Relaxed structures: Fm-3m TaC(100) on P6/mmm SrAg5(10-10)

8 cells of TaC(100) on 3 of SrAg5(10-10), with [001] along [0001]; the film is strained by +2.1% and −4.1% in the plane and +0.4% along its normal. The learned potential PET-MAD placed the film on the substrate, for up to three pairs of terminations. DFT then relaxed up to 6 Å on each side of the interface, with the rest of the substrate held and the rest of the film rigid, and the same atoms of each slab alone.

The strained slab of Fm-3m TaC(100) alone (48 C and 48 Ta atoms), relaxed in r2SCAN+rVV10:
96
Lattice="4.548 0 0 0 17.0906 0 0 0 25.6" pbc="T T F"
C 3.313 0.684 7.128
C 1.039 2.821 7.128
C 3.313 4.957 7.128
C 1.039 7.093 7.128
C 3.313 9.229 7.128
C 1.039 11.366 7.128
C 3.313 13.502 7.128
C 1.039 15.639 7.128
Ta 1.04 0.684 7.346
Ta 3.314 2.821 7.346
Ta 1.04 4.957 7.346
Ta 3.314 7.093 7.346
Ta 1.04 9.229 7.346
Ta 3.314 11.366 7.346
Ta 1.04 13.502 7.346
Ta 3.314 15.639 7.346
C 1.041 0.685 9.416
C 3.315 2.821 9.416
C 1.041 4.957 9.416
C 3.315 7.094 9.416
C 1.041 9.23 9.416
C 3.315 11.366 9.416
C 1.041 13.503 9.416
C 3.315 15.639 9.416
Ta 3.315 0.684 9.505
Ta 1.041 2.821 9.505
Ta 3.315 4.957 9.505
Ta 1.041 7.093 9.505
Ta 3.315 9.23 9.505
Ta 1.041 11.366 9.505
Ta 3.315 13.502 9.505
Ta 1.041 15.639 9.505
Ta 1.039 0.684 11.641
Ta 3.313 2.82 11.641
Ta 1.039 4.957 11.641
Ta 3.313 7.093 11.641
Ta 1.039 9.229 11.641
Ta 3.313 11.366 11.641
Ta 1.039 13.502 11.641
Ta 3.313 15.638 11.641
C 3.313 0.684 11.714
C 1.039 2.82 11.714
C 3.313 4.957 11.714
C 1.039 7.093 11.714
C 3.313 9.229 11.714
C 1.039 11.366 11.714
C 3.313 13.502 11.714
C 1.039 15.638 11.714
C 1.04 0.684 13.916
Ta 3.314 0.684 13.916
Ta 1.04 2.821 13.916
C 3.314 2.821 13.916
C 1.04 4.957 13.916
Ta 3.314 4.957 13.916
Ta 1.04 7.093 13.916
C 3.314 7.093 13.916
C 1.04 9.229 13.916
Ta 3.314 9.229 13.916
Ta 1.04 11.366 13.916
C 3.314 11.366 13.916
C 1.04 13.502 13.916
Ta 3.314 13.502 13.916
Ta 1.04 15.639 13.916
C 3.314 15.639 13.916
Ta 1.039 0.683 16.092
Ta 3.313 2.819 16.092
Ta 1.039 4.956 16.092
Ta 3.313 7.092 16.092
Ta 1.039 9.228 16.092
Ta 3.313 11.364 16.092
Ta 1.039 13.501 16.092
Ta 3.313 15.637 16.092
C 3.312 0.683 16.172
C 1.038 2.819 16.172
C 3.312 4.955 16.172
C 1.038 7.092 16.172
C 3.312 9.228 16.172
C 1.038 11.364 16.172
C 3.312 13.501 16.172
C 1.038 15.637 16.172
Ta 3.318 0.684 18.235
Ta 1.044 2.821 18.235
Ta 3.318 4.957 18.235
Ta 1.044 7.093 18.235
Ta 3.318 9.23 18.235
Ta 1.044 11.366 18.235
Ta 3.318 13.502 18.235
Ta 1.044 15.639 18.235
C 1.043 0.683 18.471
C 3.317 2.82 18.471
C 1.043 4.956 18.471
C 3.317 7.093 18.471
C 1.043 9.229 18.471
C 3.317 11.365 18.471
C 1.043 13.502 18.471
C 3.317 15.638 18.471

The interface (45 Ag, 48 C, 9 Sr and 48 Ta atoms), relaxed in r2SCAN+rVV10:
150
Lattice="4.548 0 0 0 17.0906 0 0 0 40.32" pbc="T T F"
Ag 2.269 0.001 6.988
Sr 0 2.85 7.048
Ag 2.269 5.698 6.988
Sr 0 8.547 7.048
Ag 2.269 11.395 6.988
Sr 0 14.244 7.048
Ag 4.542 0.003 8.62
Ag 4.542 5.7 8.62
Ag 4.542 11.396 8.62
Ag 2.272 1.429 9.412
Ag 2.273 4.263 9.411
Ag 2.272 7.126 9.412
Ag 2.273 9.96 9.411
Ag 2.272 12.823 9.412
Ag 2.273 15.657 9.411
Ag 4.546 2.848 10.257
Ag 4.546 8.545 10.257
Ag 4.546 14.242 10.257
Sr 0 0 11.874
Ag 2.274 2.848 11.874
Sr 0 5.697 11.874
Ag 2.274 8.545 11.874
Sr 0 11.394 11.874
Ag 2.274 14.242 11.874
Ag 0 2.848 13.518
Ag 0 8.545 13.518
Ag 0 14.242 13.518
Ag 2.274 1.424 14.341
Ag 2.274 4.273 14.341
Ag 2.274 7.121 14.341
Ag 2.274 9.97 14.341
Ag 2.274 12.818 14.341
Ag 2.274 15.666 14.341
Ag 0 0 15.163
Ag 0 5.697 15.163
Ag 0 11.394 15.163
Sr 4.541 14.237 16.633
Ag 2.269 5.686 16.747
Sr 4.547 2.818 16.802
Sr 4.544 8.583 16.799
Ag 2.283 0.128 16.885
Ag 2.283 11.277 16.9
Ag 4.531 5.691 18.482
Ag 0.029 0.145 18.691
Ag 0.03 11.262 18.711
Ag 2.255 4.278 19.147
Ag 2.256 7.129 19.108
Ag 2.342 12.819 19.203
Ag 2.342 15.68 19.172
Ag 0.091 14.265 19.552
Ag 2.277 1.432 19.666
Ag 2.278 9.956 19.67
Ag 4.532 3.064 19.907
Ag 4.534 8.307 19.904
C 2.091 1.371 22.107
C 2.098 5.659 22.064
C 4.367 7.8 22.15
C 2.091 9.948 22.111
C 4.357 12.078 22.13
C 2.078 14.203 22.132
C 4.356 16.329 22.125
Ta 2.104 3.52 22.229
C 4.368 3.518 22.156
Ta 4.375 5.659 22.22
Ta 2.104 7.799 22.228
Ta 4.366 1.345 22.253
Ta 4.365 9.973 22.258
Ta 2.077 12.086 22.262
Ta 4.335 14.202 22.3
Ta 2.077 16.32 22.259
C 4.37 5.659 24.327
Ta 2.09 1.384 24.429
C 4.365 1.384 24.363
C 2.095 3.522 24.354
Ta 4.371 3.518 24.413
Ta 2.095 5.659 24.413
C 2.095 7.796 24.352
Ta 4.37 7.799 24.414
Ta 2.091 9.933 24.43
C 4.364 9.933 24.366
C 2.085 12.067 24.364
C 4.355 14.204 24.396
C 2.085 16.341 24.361
Ta 4.359 12.066 24.452
Ta 2.079 14.204 24.454
Ta 4.36 16.342 24.45
Ta 4.365 1.387 26.593
Ta 2.091 3.526 26.588
C 4.368 3.524 26.646
C 2.091 5.659 26.648
Ta 4.366 5.659 26.588
Ta 2.091 7.792 26.587
C 4.366 7.793 26.647
Ta 4.364 9.93 26.594
Ta 2.088 12.069 26.602
Ta 4.361 14.204 26.608
Ta 2.087 16.339 26.6
C 2.088 1.388 26.651
C 2.091 9.929 26.652
C 4.361 12.067 26.666
C 2.087 14.204 26.665
C 4.364 16.341 26.665
Ta 2.09 1.386 28.865
C 4.364 1.386 28.865
C 2.09 3.522 28.865
Ta 4.364 3.522 28.865
Ta 2.09 5.659 28.865
C 4.364 5.659 28.865
C 2.09 7.795 28.865
Ta 4.364 7.795 28.865
Ta 2.09 9.931 28.865
C 4.364 9.931 28.865
C 2.09 12.068 28.865
Ta 4.364 12.068 28.865
Ta 2.09 14.204 28.865
C 4.364 14.204 28.865
C 2.09 16.34 28.865
Ta 4.364 16.34 28.865
Ta 4.363 1.385 31.041
Ta 2.089 3.521 31.041
Ta 4.363 5.657 31.041
Ta 2.089 7.794 31.041
Ta 4.363 9.93 31.041
Ta 2.089 12.066 31.041
Ta 4.363 14.203 31.041
Ta 2.089 16.339 31.041
C 2.088 1.385 31.121
C 4.362 3.521 31.121
C 2.088 5.657 31.121
C 4.362 7.793 31.121
C 2.088 9.93 31.121
C 4.362 12.066 31.121
C 2.088 14.203 31.121
C 4.362 16.339 31.121
Ta 2.094 1.386 33.184
Ta 4.368 3.523 33.184
Ta 2.094 5.659 33.184
Ta 4.368 7.795 33.184
Ta 2.094 9.932 33.184
Ta 4.368 12.068 33.184
Ta 2.094 14.204 33.184
Ta 4.368 16.341 33.184
C 4.367 1.385 33.42
C 2.093 3.522 33.42
C 4.367 5.658 33.42
C 2.093 7.794 33.42
C 4.367 9.931 33.42
C 2.093 12.067 33.42
C 4.367 14.203 33.42
C 2.093 16.34 33.42
